Relaxed structures from a DFT study of an adatom of H on free-standing monolayer 2H-MoSe2

They can include metastable forms and reference structures, such as a clean host or a free molecule. Learned potentials proposed many of the starting structures, and made any amorphous part.

A slab (HMo36Se72, charge +1), relaxed in HSE06:
109
Lattice="19.6876 0 0 -9.8438 17.05 0 0 0 19" pbc="T T F"
Se 0.011 1.904 7.186
Se 3.285 1.897 7.187
Se 6.564 1.896 7.174
Se 9.843 1.896 7.174
Se 13.121 1.897 7.186
Se 16.396 1.904 7.185
Se -1.64 4.731 7.187
Se 1.645 4.739 7.178
Se 4.925 4.736 7.174
Se 8.204 4.736 7.173
Se 11.482 4.737 7.174
Se 14.762 4.74 7.178
Se -3.281 7.576 7.175
Se 0.001 7.576 7.175
Se 3.283 7.577 7.175
Se 6.564 7.576 7.174
Se 9.843 7.576 7.174
Se 13.125 7.577 7.175
Se -4.923 10.42 7.175
Se -1.64 10.419 7.175
Se 1.643 10.42 7.175
Se 4.922 10.414 7.178
Se 8.204 10.415 7.187
Se 11.485 10.414 7.178
Se 6.56 13.247 7.186
Se 9.846 13.247 7.186
Se -6.567 13.264 7.187
Se -3.282 13.262 7.175
Se 0.001 13.262 7.175
Se 3.286 13.264 7.187
Se -8.189 16.108 7.185
Se -4.917 16.105 7.178
Se -1.64 16.104 7.175
Se 1.636 16.105 7.178
Se 4.909 16.108 7.186
Se 8.204 16.103 7.26
Mo 6.566 0.003 8.827
Mo 9.841 0.003 8.827
Mo 4.929 2.845 8.829
Mo 8.204 2.843 8.825
Mo 11.479 2.845 8.829
Mo 18.047 2.834 8.841
Mo 1.645 2.854 8.839
Mo 14.762 2.854 8.838
Mo 0.005 5.684 8.83
Mo 3.286 5.685 8.827
Mo 6.564 5.683 8.825
Mo 9.843 5.683 8.825
Mo 13.121 5.685 8.827
Mo 16.402 5.684 8.83
Mo -4.922 8.525 8.826
Mo -1.64 8.524 8.825
Mo 1.641 8.525 8.826
Mo 4.923 8.521 8.827
Mo 8.204 8.518 8.829
Mo 11.484 8.521 8.827
Mo -3.282 11.367 8.825
Mo 0.001 11.367 8.825
Mo 3.283 11.362 8.83
Mo 6.554 11.357 8.838
Mo 9.853 11.357 8.838
Mo 13.124 11.362 8.83
Mo -4.918 14.212 8.83
Mo -1.64 14.209 8.826
Mo 1.638 14.212 8.83
Mo 4.929 14.212 8.841
Mo 11.477 14.213 8.841
Mo -6.55 17.047 8.838
Mo 3.269 17.047 8.838
Mo 0.064 0.037 8.854
Mo 16.343 0.037 8.854
Mo 8.203 14.135 8.854
Se 8.203 16.102 10.352
Se 0.018 1.929 10.503
Se 3.296 1.902 10.484
Se 6.568 1.897 10.479
Se 9.839 1.897 10.479
Se 13.111 1.902 10.484
Se 16.388 1.929 10.502
Se -1.64 4.743 10.48
Se 4.927 4.739 10.479
Se 8.204 4.736 10.476
Se 11.48 4.739 10.479
Se 1.649 4.751 10.485
Se 14.758 4.751 10.484
Se -3.281 7.581 10.478
Se 0.001 7.581 10.478
Se 3.282 7.578 10.478
Se 6.563 7.572 10.479
Se 9.845 7.572 10.479
Se 13.126 7.578 10.478
Se -4.919 10.418 10.478
Se -1.64 10.419 10.475
Se 1.638 10.418 10.478
Se 4.914 10.405 10.485
Se 8.204 10.404 10.484
Se 11.494 10.405 10.484
Se 6.542 13.228 10.502
Se 9.864 13.229 10.502
Se -6.556 13.258 10.48
Se -3.278 13.26 10.478
Se -0.003 13.26 10.478
Se 3.275 13.258 10.48
Se -8.164 16.101 10.502
Se -4.905 16.102 10.484
Se -1.64 16.103 10.478
Se 1.624 16.102 10.484
Se 4.883 16.101 10.502
H 8.2 16.101 11.827

A slab (HMo36Se72, charge +1), relaxed in HSE06:
109
Lattice="19.6876 0 0 -9.8438 17.05 0 0 0 19" pbc="T T F"
Se 9.844 1.897 7.749
Se 8.204 4.736 7.747
Se 11.484 4.736 7.75
Se 3.283 7.576 7.75
Se 6.565 7.577 7.749
Se 9.844 7.577 7.75
Se -1.641 10.419 7.749
Se 1.643 10.42 7.749
Se 0.002 13.263 7.749
Se -1.641 16.105 7.75
Se -0.003 1.88 7.816
Se 3.277 1.892 7.774
Se 6.561 1.896 7.754
Se 13.128 1.897 7.76
Se 16.409 1.89 7.786
Se -1.643 4.73 7.769
Se 1.641 4.73 7.766
Se 4.923 4.733 7.754
Se 14.765 4.733 7.76
Se -3.283 7.575 7.753
Se 0 7.573 7.754
Se 13.124 7.577 7.751
Se -4.924 10.419 7.753
Se 4.926 10.419 7.753
Se 8.207 10.42 7.76
Se 11.481 10.42 7.76
Se -6.568 13.262 7.77
Se -3.285 13.263 7.754
Se 3.29 13.266 7.759
Se 6.573 13.264 7.777
Se 9.842 13.265 7.787
Se -8.217 16.107 7.816
Se -4.927 16.105 7.766
Se 1.643 16.106 7.753
Se 4.929 16.109 7.777
Se 8.205 16.104 7.828
Mo 3.294 0.004 9.435
Mo 6.567 0.002 9.406
Mo 9.843 0.002 9.4
Mo 13.117 0.004 9.413
Mo 4.925 2.843 9.412
Mo 8.204 2.844 9.4
Mo 11.482 2.844 9.403
Mo 14.761 2.845 9.422
Mo 1.651 2.85 9.435
Mo 18.038 2.851 9.44
Mo 0 5.685 9.413
Mo 3.286 5.686 9.406
Mo 6.565 5.683 9.4
Mo 9.843 5.683 9.4
Mo 13.122 5.684 9.404
Mo 16.402 5.687 9.411
Mo -4.923 8.524 9.402
Mo -1.641 8.525 9.402
Mo 1.643 8.525 9.401
Mo 4.924 8.523 9.4
Mo 8.204 8.521 9.404
Mo 11.484 8.521 9.404
Mo -3.281 11.366 9.402
Mo 0.001 11.367 9.399
Mo 3.283 11.365 9.403
Mo 6.563 11.358 9.413
Mo 9.845 11.361 9.422
Mo 13.126 11.361 9.411
Mo -4.92 14.207 9.414
Mo -1.64 14.21 9.401
Mo 1.641 14.21 9.403
Mo 4.923 14.209 9.422
Mo 11.489 14.196 9.44
Mo 16.391 0.009 9.453
Mo 8.203 14.19 9.453
Mo 9.836 17.046 9.499
Se 3.303 1.906 11.081
Se 6.573 1.898 11.057
Se 9.841 1.896 11.052
Se 13.11 1.9 11.063
Se 16.386 1.917 11.092
Se 0.007 1.984 11.102
Se 4.93 4.743 11.057
Se 8.205 4.737 11.051
Se 11.48 4.738 11.054
Se 14.756 4.747 11.062
Se -1.648 4.763 11.073
Se 1.652 4.761 11.069
Se -3.283 7.585 11.056
Se 0.001 7.586 11.056
Se 3.284 7.582 11.053
Se 6.563 7.574 11.052
Se 9.844 7.572 11.054
Se 13.124 7.577 11.054
Se -4.916 10.414 11.056
Se -1.639 10.42 11.051
Se 1.64 10.419 11.051
Se 4.916 10.409 11.056
Se 8.201 10.403 11.064
Se 11.49 10.405 11.063
Se -6.543 13.241 11.073
Se 6.541 13.227 11.081
Se 9.853 13.232 11.092
Se -3.273 13.257 11.056
Se 0 13.26 11.051
Se 3.272 13.255 11.059
Se -8.122 16.064 11.101
Se -4.894 16.1 11.069
Se -1.635 16.103 11.053
Se 1.629 16.102 11.056
Se 4.881 16.1 11.081
Se 8.056 16.018 11.164
H 9.538 16.878 11.253

A slab (HMo36Se72, net moment 1 μB), relaxed in HSE06:
109
Lattice="19.6876 0 0 -9.8438 17.05 0 0 0 19" pbc="T T F"
Se 16.41 1.929 7.232
Se 4.894 16.082 7.232
Se 0.006 1.872 7.311
Se 3.277 1.894 7.285
Se 6.557 1.895 7.268
Se 9.838 1.894 7.255
Se 13.123 1.896 7.25
Se -1.632 4.732 7.279
Se 1.641 4.729 7.287
Se 4.919 4.736 7.276
Se 8.199 4.738 7.265
Se 11.482 4.741 7.255
Se 14.766 4.751 7.253
Se -3.277 7.58 7.267
Se 0.004 7.575 7.277
Se 3.283 7.577 7.28
Se 6.561 7.58 7.276
Se 9.841 7.582 7.269
Se 13.125 7.584 7.262
Se -4.923 10.423 7.27
Se -1.639 10.418 7.271
Se 1.645 10.417 7.277
Se 4.928 10.423 7.287
Se 8.201 10.423 7.285
Se 11.482 10.424 7.275
Se -6.57 13.265 7.281
Se -3.285 13.261 7.269
Se 0 13.256 7.267
Se 3.289 13.255 7.279
Se 6.585 13.267 7.312
Se 9.831 13.272 7.312
Se -8.219 16.108 7.311
Se -4.928 16.103 7.275
Se -1.646 16.1 7.262
Se 1.628 16.095 7.253
Se 8.21 16.099 7.335
Mo 16.348 0.034 8.845
Mo 3.292 0.003 8.937
Mo 6.564 -0.001 8.918
Mo 9.841 -0.001 8.907
Mo -1.636 2.84 8.934
Mo 1.645 2.84 8.946
Mo 4.924 2.842 8.927
Mo 8.203 2.841 8.912
Mo 11.482 2.843 8.9
Mo 14.765 2.855 8.896
Mo -3.283 5.685 8.916
Mo 0.001 5.685 8.931
Mo 3.283 5.683 8.931
Mo 6.564 5.683 8.922
Mo 9.844 5.683 8.912
Mo 13.124 5.686 8.907
Mo -4.921 8.525 8.916
Mo -1.64 8.525 8.922
Mo 1.641 8.525 8.929
Mo 4.923 8.524 8.931
Mo 8.203 8.523 8.927
Mo 11.486 8.524 8.918
Mo -6.561 11.366 8.926
Mo -3.28 11.366 8.919
Mo 0 11.366 8.922
Mo 3.28 11.365 8.931
Mo 6.566 11.364 8.946
Mo 9.846 11.356 8.937
Mo -8.196 14.204 8.949
Mo -4.921 14.207 8.925
Mo -1.641 14.207 8.916
Mo 1.638 14.209 8.916
Mo 4.926 14.205 8.934
Mo 3.269 17.044 8.896
Mo 8.211 14.206 8.994
Mo -9.838 17.045 8.994
Se 13.125 1.895 10.541
Se -0.002 1.919 10.605
Se 3.295 1.898 10.589
Se 6.571 1.894 10.568
Se 9.848 1.895 10.556
Se 16.39 1.887 10.55
Se -1.649 4.741 10.575
Se 1.643 4.744 10.585
Se 4.928 4.737 10.577
Se 8.209 4.733 10.565
Se 11.486 4.732 10.556
Se 14.76 4.735 10.558
Se -3.284 7.577 10.567
Se -0.003 7.581 10.578
Se 3.281 7.578 10.58
Se 6.565 7.572 10.577
Se 9.849 7.57 10.568
Se 13.127 7.573 10.564
Se -4.918 10.415 10.57
Se -1.641 10.42 10.571
Se 1.637 10.42 10.578
Se 4.917 10.414 10.585
Se 8.207 10.406 10.589
Se 11.495 10.406 10.577
Se 9.866 13.228 10.6
Se -6.548 13.252 10.586
Se -3.275 13.259 10.57
Se 0 13.264 10.567
Se 3.273 13.266 10.576
Se 6.541 13.251 10.605
Se -8.164 16.1 10.6
Se -4.906 16.1 10.577
Se -1.635 16.103 10.564
Se 1.639 16.108 10.558
Se 4.92 16.121 10.55
Se 8.297 16.049 10.777
H 9.299 15.47 11.768

A slab (HMo36Se72, charge -1), relaxed in r2SCAN+rVV10:
109
Lattice="19.822 0 0 -9.911 17.1663 0 0 0 19" pbc="T T F"
Se 13.212 1.909 7.246
Se 16.52 1.936 7.221
Se 4.932 16.198 7.221
Se -0.001 1.88 7.305
Se 3.295 1.902 7.283
Se 6.601 1.905 7.273
Se 9.906 1.906 7.26
Se -1.645 4.766 7.271
Se 1.647 4.756 7.286
Se 4.95 4.767 7.278
Se 8.255 4.77 7.27
Se 11.561 4.774 7.26
Se 14.867 4.781 7.254
Se -3.3 7.633 7.268
Se 0.003 7.629 7.278
Se 3.303 7.63 7.281
Se 6.606 7.634 7.278
Se 9.91 7.636 7.273
Se 13.216 7.635 7.267
Se -4.955 10.494 7.275
Se -1.65 10.49 7.274
Se 1.654 10.489 7.278
Se 4.964 10.501 7.287
Se 8.259 10.501 7.283
Se 11.565 10.496 7.276
Se -3.306 13.35 7.275
Se -0.001 13.346 7.269
Se 3.309 13.347 7.271
Se -6.613 13.355 7.286
Se 6.63 13.366 7.304
Se 9.901 13.37 7.313
Se -8.28 16.212 7.313
Se -4.96 16.208 7.276
Se -1.656 16.209 7.268
Se 1.642 16.206 7.254
Se 8.281 16.2 7.295
Mo 16.492 0.016 8.818
Mo 1.653 2.852 8.948
Mo 4.953 2.859 8.934
Mo 8.259 2.86 8.923
Mo 11.562 2.862 8.909
Mo 14.868 2.867 8.897
Mo 18.154 2.858 8.924
Mo -3.304 5.724 8.92
Mo -0.003 5.724 8.935
Mo 3.301 5.721 8.937
Mo 6.606 5.723 8.931
Mo 9.912 5.723 8.923
Mo 13.217 5.723 8.917
Mo -4.953 8.583 8.926
Mo -1.651 8.584 8.931
Mo 1.651 8.584 8.936
Mo 4.955 8.586 8.937
Mo 8.26 8.586 8.934
Mo 11.567 8.584 8.929
Mo -6.603 11.443 8.937
Mo -3.301 11.443 8.931
Mo 0 11.443 8.931
Mo 3.3 11.446 8.935
Mo 6.616 11.448 8.948
Mo 9.919 11.436 8.939
Mo -4.952 14.302 8.937
Mo -1.65 14.303 8.927
Mo 1.65 14.305 8.92
Mo 4.951 14.32 8.924
Mo -6.597 17.163 8.939
Mo -3.302 17.162 8.929
Mo 0 17.164 8.918
Mo 3.3 17.162 8.897
Mo -8.248 14.299 8.963
Mo 8.278 14.336 9.003
Mo 9.894 17.134 9.003
Se -0.016 1.922 10.607
Se 3.309 1.903 10.6
Se 6.612 1.905 10.583
Se 9.918 1.907 10.573
Se 13.222 1.903 10.552
Se 16.511 1.867 10.551
Se -1.663 4.761 10.582
Se 1.647 4.768 10.594
Se 4.956 4.767 10.589
Se 8.263 4.766 10.581
Se 11.567 4.763 10.573
Se 14.869 4.757 10.571
Se -3.304 7.625 10.583
Se -0.003 7.631 10.593
Se 3.303 7.63 10.592
Se 6.609 7.629 10.589
Se 9.915 7.626 10.583
Se 13.219 7.623 10.581
Se -4.95 10.485 10.588
Se -1.65 10.49 10.588
Se 1.649 10.493 10.593
Se 4.953 10.494 10.594
Se 8.266 10.488 10.6
Se 11.572 10.482 10.595
Se -6.591 13.342 10.605
Se -3.296 13.349 10.588
Se 9.931 13.334 10.621
Se 0.004 13.354 10.583
Se 3.304 13.365 10.582
Se 6.587 13.358 10.607
Se -8.234 16.204 10.622
Se -4.944 16.209 10.596
Se -1.644 16.212 10.581
Se 1.663 16.216 10.571
Se 4.987 16.24 10.551
Se 8.379 16.144 10.816
H 9.484 15.504 11.779

A slab (HMo36Se72, charge -1, net moment 2 μB), relaxed in r2SCAN+rVV10:
109
Lattice="19.822 0 0 -9.911 17.1663 0 0 0 19" pbc="T T F"
Se 3.32 1.917 7.246
Se 6.617 1.909 7.234
Se 9.916 1.906 7.234
Se 13.218 1.894 7.245
Se 0.028 1.966 7.215
Se -1.648 4.782 7.237
Se 1.662 4.789 7.236
Se 4.963 4.775 7.234
Se 8.266 4.771 7.234
Se 11.568 4.766 7.235
Se 14.87 4.761 7.238
Se -3.306 7.63 7.233
Se -0.003 7.635 7.231
Se 3.3 7.634 7.231
Se 6.609 7.633 7.234
Se 9.912 7.634 7.235
Se 13.215 7.629 7.235
Se -4.956 10.487 7.233
Se -1.656 10.487 7.231
Se 1.64 10.485 7.229
Se 4.937 10.477 7.231
Se 8.25 10.498 7.245
Se 11.559 10.496 7.238
Se -6.593 13.347 7.237
Se -3.299 13.345 7.231
Se -0.01 13.343 7.229
Se 3.283 13.339 7.241
Se 6.554 13.317 7.201
Se -8.193 16.207 7.215
Se -4.931 16.21 7.236
Se -1.649 16.206 7.231
Se 1.633 16.202 7.232
Se 4.901 16.184 7.201
Se 16.537 1.904 7.254
Se 9.918 13.368 7.254
Se 8.296 16.234 7.366
Mo 6.626 -0.001 8.89
Mo 0.212 0.122 8.907
Mo -1.613 2.893 8.9
Mo 1.666 2.896 8.899
Mo 4.973 2.87 8.892
Mo 8.267 2.862 8.889
Mo 11.564 2.858 8.891
Mo 14.869 2.86 8.897
Mo -3.302 5.729 8.893
Mo 0.001 5.739 8.893
Mo 3.313 5.737 8.891
Mo 6.613 5.727 8.889
Mo 9.918 5.725 8.89
Mo 13.216 5.721 8.891
Mo -4.955 8.583 8.89
Mo -1.655 8.584 8.89
Mo 1.646 8.586 8.89
Mo 4.948 8.579 8.89
Mo 8.257 8.585 8.891
Mo 11.563 8.584 8.891
Mo -6.6 11.442 8.893
Mo -3.303 11.44 8.89
Mo -0.007 11.44 8.889
Mo 3.285 11.427 8.891
Mo 6.568 11.438 8.896
Mo 9.912 11.445 8.897
Mo 8.164 14.165 8.901
Mo -8.211 14.323 8.899
Mo -4.939 14.296 8.893
Mo -1.651 14.298 8.889
Mo 1.629 14.296 8.891
Mo 4.936 14.293 8.896
Mo 3.281 17.135 8.896
Mo -6.569 17.161 8.898
Mo -0.006 17.161 8.89
Mo 6.441 17.154 8.901
Se 8.3 16.236 10.318
Se 3.327 1.921 10.545
Se 6.619 1.91 10.546
Se 9.914 1.905 10.546
Se 13.211 1.897 10.544
Se 16.528 1.915 10.545
Se 4.964 4.777 10.546
Se 8.266 4.771 10.544
Se 11.567 4.767 10.546
Se 14.868 4.768 10.549
Se -3.306 7.633 10.548
Se -0.003 7.639 10.55
Se 3.3 7.634 10.549
Se 6.607 7.631 10.546
Se 9.912 7.632 10.546
Se 13.215 7.629 10.546
Se -4.953 10.486 10.548
Se -1.656 10.487 10.547
Se 8.248 10.492 10.544
Se 11.563 10.491 10.549
Se -3.296 13.344 10.55
Se 3.277 13.336 10.543
Se 9.923 13.356 10.544
Se -1.648 16.206 10.548
Se 0.034 1.984 10.59
Se -1.649 4.79 10.554
Se 1.665 4.798 10.551
Se 1.638 10.485 10.551
Se 4.932 10.473 10.552
Se -6.586 13.343 10.553
Se -0.011 13.341 10.551
Se 6.544 13.308 10.593
Se -8.175 16.204 10.59
Se -4.922 16.209 10.551
Se 1.626 16.2 10.552
Se 4.888 16.178 10.593
H 8.237 16.211 11.799

A slab (HMo36Se72, charge -1), relaxed in HSE06:
109
Lattice="19.6876 0 0 -9.8438 17.05 0 0 0 19" pbc="T T F"
Se 13.122 1.897 7.246
Se 16.411 1.931 7.219
Se 4.892 16.081 7.219
Se 0 1.864 7.315
Se 3.272 1.89 7.29
Se 6.555 1.893 7.277
Se 9.837 1.893 7.261
Se -1.633 4.736 7.274
Se 1.636 4.724 7.293
Se 4.916 4.735 7.284
Se 8.198 4.739 7.273
Se 11.482 4.743 7.261
Se 14.766 4.751 7.254
Se -3.278 7.583 7.271
Se 0.003 7.577 7.282
Se 3.281 7.578 7.286
Se 6.56 7.583 7.283
Se 9.841 7.585 7.277
Se 13.125 7.585 7.27
Se -4.922 10.423 7.278
Se -1.639 10.419 7.277
Se 1.643 10.417 7.282
Se 4.93 10.43 7.293
Se 8.202 10.43 7.289
Se 11.484 10.426 7.282
Se -6.568 13.265 7.29
Se -3.285 13.26 7.278
Se -0.003 13.255 7.271
Se 3.285 13.255 7.274
Se 6.588 13.277 7.315
Se 9.833 13.28 7.321
Se -8.225 16.102 7.321
Se -4.928 16.099 7.282
Se -1.646 16.099 7.27
Se 1.628 16.095 7.254
Se 8.227 16.089 7.304
Mo 16.372 0.02 8.802
Mo 3.292 -0.001 8.939
Mo 1.642 2.834 8.948
Mo 4.92 2.84 8.932
Mo 8.203 2.841 8.918
Mo 11.482 2.843 8.902
Mo 14.767 2.85 8.888
Mo 18.033 2.844 8.92
Mo -3.282 5.687 8.915
Mo -0.004 5.685 8.933
Mo 3.279 5.683 8.935
Mo 6.562 5.684 8.928
Mo 9.844 5.684 8.918
Mo 13.126 5.685 8.911
Mo -4.92 8.525 8.922
Mo -1.64 8.526 8.927
Mo 1.639 8.526 8.934
Mo 4.921 8.527 8.935
Mo 8.204 8.528 8.932
Mo 11.488 8.526 8.925
Mo -6.558 11.366 8.934
Mo -3.279 11.365 8.927
Mo -0.001 11.366 8.927
Mo 3.278 11.369 8.933
Mo 6.57 11.369 8.948
Mo 9.85 11.358 8.939
Mo -4.919 14.205 8.934
Mo -1.64 14.206 8.922
Mo 1.637 14.208 8.915
Mo 4.914 14.219 8.92
Mo -3.28 17.046 8.925
Mo -0.001 17.048 8.911
Mo 3.275 17.045 8.888
Mo -8.19 14.201 8.961
Mo 8.225 14.235 9.007
Mo 9.831 17.018 9.007
Se 13.132 1.89 10.536
Se 16.396 1.852 10.535
Se 4.954 16.133 10.535
Se -0.019 1.912 10.598
Se 3.287 1.892 10.593
Se 6.569 1.893 10.573
Se 9.852 1.894 10.559
Se -1.654 4.732 10.571
Se 1.636 4.738 10.586
Se 4.923 4.736 10.58
Se 8.208 4.733 10.57
Se 11.489 4.73 10.559
Se 14.767 4.724 10.557
Se -3.283 7.573 10.571
Se -0.005 7.579 10.582
Se 3.28 7.579 10.583
Se 6.564 7.577 10.58
Se 9.848 7.573 10.573
Se 13.129 7.571 10.569
Se -4.916 10.414 10.577
Se -1.64 10.419 10.577
Se 1.637 10.423 10.582
Se 4.918 10.423 10.586
Se 8.208 10.415 10.593
Se 11.494 10.41 10.585
Se 9.867 13.239 10.612
Se -6.544 13.25 10.596
Se -3.273 13.259 10.577
Se 0.003 13.265 10.571
Se 3.278 13.275 10.571
Se 6.537 13.269 10.598
Se -8.173 16.094 10.612
Se -4.909 16.099 10.585
Se -1.632 16.103 10.569
Se 1.651 16.108 10.557
Se 8.331 16.029 10.829
H 9.421 15.4 11.781

A slab (HMo36Se72, charge -2, net moment 1 μB), relaxed in r2SCAN+rVV10:
109
Lattice="19.822 0 0 -9.911 17.1663 0 0 0 19" pbc="T T F"
Se 13.214 1.908 7.24
Se 16.522 1.931 7.215
Se 14.868 4.779 7.246
Se 1.645 16.207 7.247
Se 4.935 16.199 7.213
Se -0.001 1.878 7.302
Se 3.294 1.901 7.279
Se 6.602 1.906 7.268
Se 9.906 1.906 7.253
Se -1.644 4.763 7.267
Se 1.648 4.756 7.281
Se 4.95 4.767 7.274
Se 8.256 4.77 7.264
Se 11.563 4.774 7.253
Se -3.298 7.632 7.263
Se 0.004 7.627 7.273
Se 3.304 7.629 7.277
Se 6.607 7.636 7.274
Se 9.91 7.637 7.268
Se 13.217 7.634 7.262
Se -4.956 10.494 7.271
Se -1.649 10.489 7.269
Se 1.657 10.489 7.273
Se 4.965 10.502 7.282
Se 8.26 10.502 7.278
Se 11.564 10.498 7.271
Se 0 13.347 7.263
Se 3.312 13.347 7.266
Se -6.614 13.356 7.283
Se -3.306 13.351 7.271
Se 6.633 13.369 7.303
Se 9.901 13.372 7.31
Se -8.28 16.213 7.309
Se -4.961 16.209 7.271
Se -1.655 16.209 7.262
Se 8.281 16.201 7.287
Mo 16.493 0.012 8.814
Mo 9.914 -0.001 8.909
Mo 1.653 2.854 8.942
Mo 4.953 2.859 8.927
Mo 8.261 2.86 8.914
Mo 11.562 2.861 8.9
Mo 14.873 2.866 8.888
Mo 18.152 2.854 8.917
Mo -0.001 5.721 8.929
Mo 3.3 5.72 8.93
Mo 6.608 5.722 8.923
Mo 9.913 5.722 8.914
Mo 13.219 5.72 8.909
Mo 16.517 5.72 8.912
Mo -4.952 8.582 8.919
Mo -1.649 8.583 8.923
Mo 1.651 8.584 8.93
Mo 4.956 8.588 8.93
Mo 8.26 8.588 8.927
Mo 11.569 8.586 8.921
Mo -6.605 11.442 8.931
Mo -3.299 11.442 8.924
Mo 0.002 11.443 8.923
Mo 3.304 11.447 8.928
Mo 6.616 11.448 8.942
Mo 9.918 11.437 8.933
Mo -4.953 14.305 8.931
Mo -1.649 14.304 8.919
Mo 1.654 14.306 8.912
Mo 4.95 14.327 8.916
Mo -6.597 17.163 8.933
Mo -3.303 17.162 8.921
Mo 3.304 17.16 8.888
Mo -8.25 14.302 8.958
Mo 8.281 14.344 8.998
Mo 9.89 17.131 8.998
Se 13.223 1.903 10.54
Se 16.511 1.865 10.544
Se 4.986 16.241 10.546
Se -0.017 1.921 10.598
Se 3.309 1.903 10.591
Se 6.614 1.906 10.573
Se 9.919 1.907 10.563
Se -1.663 4.759 10.572
Se 1.649 4.769 10.587
Se 4.957 4.768 10.58
Se 8.265 4.765 10.57
Se 11.568 4.762 10.562
Se 14.868 4.755 10.561
Se -3.303 7.623 10.572
Se -0.003 7.629 10.583
Se 3.304 7.629 10.583
Se 6.61 7.63 10.579
Se 9.915 7.626 10.573
Se 13.22 7.621 10.57
Se -4.95 10.485 10.578
Se -1.649 10.489 10.578
Se 1.652 10.494 10.583
Se 4.954 10.496 10.586
Se 8.266 10.488 10.592
Se 11.572 10.483 10.587
Se -6.59 13.342 10.597
Se 9.929 13.335 10.614
Se -3.295 13.35 10.577
Se 0.006 13.356 10.572
Se 3.307 13.366 10.572
Se 6.588 13.361 10.597
Se -8.234 16.207 10.615
Se -4.944 16.21 10.587
Se -1.642 16.213 10.57
Se 1.665 16.218 10.56
Se 8.373 16.147 10.809
H 9.48 15.508 11.787

A slab (HMo36Se72, charge -2, net moment 3 μB), relaxed in r2SCAN+rVV10:
109
Lattice="19.822 0 0 -9.911 17.1663 0 0 0 19" pbc="T T F"
Se 13.214 1.909 7.248
Se 16.521 1.934 7.235
Se 4.935 16.199 7.235
Se 0.006 1.889 7.301
Se 3.302 1.907 7.281
Se 6.604 1.908 7.266
Se 9.908 1.907 7.254
Se -1.642 4.764 7.276
Se 1.654 4.761 7.283
Se 4.954 4.769 7.273
Se 8.257 4.771 7.262
Se 11.562 4.773 7.254
Se 14.869 4.78 7.252
Se -3.297 7.631 7.265
Se 0.006 7.627 7.274
Se 3.307 7.629 7.276
Se 6.608 7.632 7.273
Se 9.91 7.634 7.266
Se 13.217 7.635 7.261
Se -4.954 10.493 7.268
Se -1.647 10.489 7.269
Se 1.658 10.488 7.274
Se 4.964 10.494 7.283
Se 8.26 10.494 7.281
Se 11.565 10.494 7.272
Se 0.003 13.347 7.265
Se 3.314 13.347 7.276
Se -6.611 13.355 7.278
Se -3.304 13.351 7.268
Se 6.627 13.358 7.301
Se 9.904 13.36 7.304
Se -8.269 16.216 7.304
Se -4.957 16.211 7.272
Se -1.654 16.21 7.261
Se 1.644 16.206 7.252
Se 8.266 16.21 7.331
Mo 3.319 0.002 8.934
Mo 6.612 0 8.918
Mo 9.912 0 8.908
Mo 16.466 0.032 8.858
Mo -1.649 2.856 8.932
Mo 1.655 2.857 8.943
Mo 4.959 2.862 8.926
Mo 8.261 2.861 8.912
Mo 11.563 2.862 8.902
Mo 14.865 2.871 8.899
Mo -3.303 5.723 8.916
Mo 0.003 5.723 8.93
Mo 3.307 5.723 8.93
Mo 6.61 5.722 8.922
Mo 9.913 5.722 8.912
Mo 13.216 5.724 8.908
Mo -4.951 8.583 8.916
Mo -1.649 8.582 8.922
Mo 1.655 8.582 8.928
Mo 4.957 8.581 8.93
Mo 8.261 8.581 8.926
Mo 11.566 8.581 8.918
Mo -6.603 11.444 8.926
Mo -3.299 11.443 8.92
Mo 0.004 11.444 8.922
Mo 3.305 11.443 8.93
Mo 6.613 11.445 8.943
Mo 9.917 11.432 8.934
Mo -8.249 14.301 8.947
Mo -4.952 14.303 8.926
Mo -1.648 14.304 8.916
Mo 1.652 14.306 8.916
Mo 4.962 14.308 8.932
Mo 3.295 17.165 8.899
Mo 0.01 0 8.984
Mo 8.265 14.299 8.983
Se 13.214 1.909 10.549
Se -0.001 1.928 10.606
Se 3.317 1.91 10.589
Se 6.617 1.907 10.571
Se 9.917 1.908 10.56
Se 16.504 1.904 10.558
Se -1.657 4.77 10.577
Se 1.656 4.774 10.585
Se 4.962 4.769 10.579
Se 8.266 4.766 10.568
Se 11.566 4.765 10.56
Se 14.864 4.767 10.562
Se -3.303 7.628 10.571
Se 0 7.631 10.58
Se 3.306 7.63 10.582
Se 6.611 7.625 10.579
Se 9.917 7.623 10.571
Se 13.219 7.624 10.567
Se -4.949 10.486 10.573
Se -1.649 10.49 10.574
Se 1.651 10.491 10.58
Se 4.954 10.486 10.585
Se 8.265 10.479 10.589
Se 11.575 10.478 10.579
Se -6.591 13.344 10.589
Se -3.295 13.35 10.573
Se 6.59 13.344 10.606
Se 9.932 13.323 10.599
Se 0.003 13.354 10.571
Se 3.3 13.357 10.577
Se -8.222 16.211 10.599
Se -4.937 16.21 10.58
Se -1.644 16.213 10.567
Se 1.653 16.218 10.562
Se 4.953 16.229 10.558
Se 8.339 16.168 10.744
H 9.347 15.587 11.765
